Relaxed surfaces of GaTaW8Se3S15 (P-3m1)

Miller indices refer to the conventional cell with roughly a = 9.6 Å, c = 13.6 Å. A slab's termination, or an adsorbate's site, needn't be the most stable one. Unless it was free, the lattice is the bulk crystal's, which may come from another functional.

A (12-32) slab (8 Ga, 120 S, 24 Se, 8 Ta and 64 W atoms), relaxed in r2SCAN+rVV10:
224
Lattice="16.6389 0 0 5.4875 22.9142 0 0 0 26.2245" pbc="T T F"
S 19.194 13.162 6.536
S 15.386 20.9 6.543
S 6.16 5.666 6.632
Se 12.509 12.589 7.335
S 20.148 16.478 7.267
S 10.89 1.241 7.387
S 8.349 21.39 7.403
S 16.218 4.815 7.506
S 7.236 8.894 7.504
Ga 5.134 18.278 7.515
W 16.836 19.694 7.745
W 7.617 4.442 7.8
W 3.976 12.005 7.797
S 12.643 17.535 7.945
S 3.006 2.373 8.083
Se 10.032 4.396 8.054
S 15.982 9.752 8.096
Se 6.395 11.956 8.106
S 19.132 19.609 8.095
W 7.015 6.733 8.642
Ta 13.963 10.882 8.638
W 20.008 14.285 8.56
W 10.656 18.384 8.598
W 16.214 21.985 8.554
W 0.962 3.37 8.728
S 17.753 15.304 8.77
S 11.676 20.532 8.843
S 8.496 0.096 8.879
S 4.799 7.738 8.969
S 15.391 12.757 9.14
S 2.406 5.189 9.171
Se 5.66 14.932 9.181
Se 9.915 16.135 9.167
Ta 18.917 17.296 9.237
W 9.438 21.204 9.223
S 18.411 22.528 9.175
Se 0.403 1.048 9.332
W 9.718 2.035 9.255
S 9.197 7.291 9.323
S 13.468 8.606 9.406
W 6.045 9.664 9.368
W 13.215 13.624 9.428
W 16.827 5.894 9.515
Ga 11.171 9.501 9.616
S 7.503 3.14 9.701
S 3.818 10.746 9.731
S 16.67 18.415 9.658
S 4.988 0.4 9.808
S 14.442 15.638 9.881
S 17.922 7.99 9.954
S 11.953 2.524 10.052
S 4.554 17.777 10.131
W 2.82 1.374 10.24
W 12.268 16.603 10.169
S 9.002 19.117 10.178
W 18.104 20.375 10.244
Ga 13.504 4.691 10.298
W 8.868 5.121 10.319
W 15.76 8.99 10.344
S 8.233 10.181 10.251
W 5.214 12.707 10.333
S 16.337 3.888 10.642
S 12.686 11.608 10.565
S 19.648 13.631 10.76
S 13.516 18.582 10.841
S 15.918 21.298 10.768
S 4.102 3.275 10.927
S 6.684 6.027 10.852
Se 20.497 20.807 10.937
S 17.064 10.883 10.991
S 11.109 5.576 11.069
Se 7.564 13.181 11.131
Se 7.937 21.961 11.149
W 11.752 0.387 11.168
S 11.891 14.493 11.194
W 4.281 15.638 11.234
Ta 11.304 19.58 11.165
W 1.952 4.285 11.344
S 15.466 6.791 11.296
W 7.987 8.036 11.309
W 14.943 11.929 11.353
S 9.552 1.341 11.564
S 18.729 16.616 11.57
S 5.802 8.99 11.679
S 12.524 21.591 11.761
Se 14.126 0.909 11.897
S 3.225 6.274 11.885
S 16.261 13.883 11.9
Ta 10.83 3.344 12.081
S 10.215 8.508 12.122
S 6.484 16.053 12.118
S 10.999 17.325 12.134
W 20.023 18.587 12.074
W 10.294 22.469 12.102
W 7.092 10.947 12.219
W 14.095 14.886 12.181
W 17.675 7.2 12.267
Se 1.551 1.983 12.351
Se 14.433 9.664 12.394
S 17.896 19.597 12.495
S 8.649 4.316 12.571
S 4.93 11.911 12.58
Ga 8.4 18.123 12.585
S 6.073 1.529 12.653
S 15.37 16.841 12.738
S 2.309 9.15 12.797
S 13.117 3.733 12.912
S 5.6 18.926 12.955
W 19.199 21.576 12.984
W 9.948 6.305 13.066
S 9.322 11.368 13.093
W 6.162 13.897 13.134
W 13.176 17.782 13.09
S 10.016 20.312 13.131
W 3.903 2.46 13.158
W 16.778 10.103 13.241
S 17.373 5.032 13.313
S 13.738 12.754 13.269
S 17.03 22.53 13.427
S 3.968 14.839 13.487
S 7.778 7.236 13.571
Ga 10.939 13.556 13.639
S 14.408 19.769 13.645
S 5.202 4.449 13.653
S 18.082 12.082 13.73
Se 21.544 22.016 13.83
Se 12.3 6.782 13.873
W 12.815 1.565 13.957
W 5.244 16.793 14.043
W 12.246 20.732 14.005
S 3.636 0.257 14.102
Ta 3.021 5.421 14.144
W 9.044 9.21 14.123
S 8.34 14.354 14.091
S 12.854 15.627 14.106
W 15.955 13.092 14.15
S 10.626 2.491 14.34
Se 16.364 7.856 14.328
S 19.717 17.797 14.325
S 6.815 10.088 14.464
S 13.537 22.689 14.546
S 4.299 7.424 14.661
S 17.249 15.064 14.655
W 5.864 0.73 14.916
S 15.024 1.974 14.929
W 11.899 4.48 14.881
W 21.035 19.751 14.872
W 15.057 16.041 14.99
S 7.447 17.186 15.031
W 2.099 8.378 15.056
Se 11.401 9.718 15.075
Ta 8.035 12.1 15.06
Se 11.775 18.499 15.094
S 2.742 3.189 15.156
S 18.913 20.796 15.234
S 9.749 5.49 15.298
Se 15.48 10.872 15.288
S 7.167 2.738 15.373
S 5.822 13.097 15.384
S 3.42 10.381 15.456
S 16.33 18.049 15.464
S 14.153 4.877 15.582
S 6.652 20.072 15.659
W 4.983 3.644 15.905
Ga 16.986 4.074 15.927
W 14.125 18.972 15.892
W 20.217 22.689 15.88
W 11.031 7.391 15.984
W 17.873 11.304 15.98
S 10.336 12.562 16.046
S 11.106 21.498 15.974
S 14.785 13.902 16.094
W 7.071 15.076 16.056
S 1.898 6.241 16.172
S 12.567 0.775 16.27
S 4.896 16.041 16.344
S 8.863 8.365 16.417
S 6.348 5.625 16.523
S 15.521 20.933 16.494
S 19.308 13.264 16.567
Ga 8.168 22.178 16.609
W 13.663 2.871 16.71
S 0.383 0.159 16.818
W 6.124 18.055 16.796
S 4.654 1.474 16.902
Se 13.448 7.717 16.893
W 13.294 22.015 16.857
W 4.133 6.73 16.97
S 17.566 9.152 17.049
W 9.901 10.475 17.002
Ta 17.06 14.383 16.988
Se 13.679 16.747 17.044
S 11.445 3.576 17.054
Se 9.423 15.544 17.058
S 20.587 18.922 17.084
S 9.052 1.027 17.256
S 5.355 8.669 17.345
S 7.663 11.147 17.381
W 12.889 5.395 17.496
S 18.225 16.375 17.454
W 6.836 2.032 17.582
W 8.682 13.295 17.627
Ta 5.376 20.797 17.587
W 3.124 9.694 17.67
W 15.969 17.395 17.664
S 10.845 6.393 18.141
S 16.845 12.07 18.13
Se 12.944 19.723 18.118
S 19.996 21.927 18.128
Se 3.819 4.369 18.171
S 6.695 14.144 18.28
W 6.234 4.323 18.425
W 15.362 19.674 18.427
W 19.141 11.985 18.479
S 14.272 3.95 18.719
Ga 14.205 13.401 18.71
S 12.102 22.786 18.721
S 2.961 7.524 18.837
S 10.989 10.289 18.822
Se 6.829 19.09 18.89
S 15.83 15.201 18.958
S 7.691 3.099 19.592
S 3.953 10.779 19.682
S 16.783 18.517 19.688
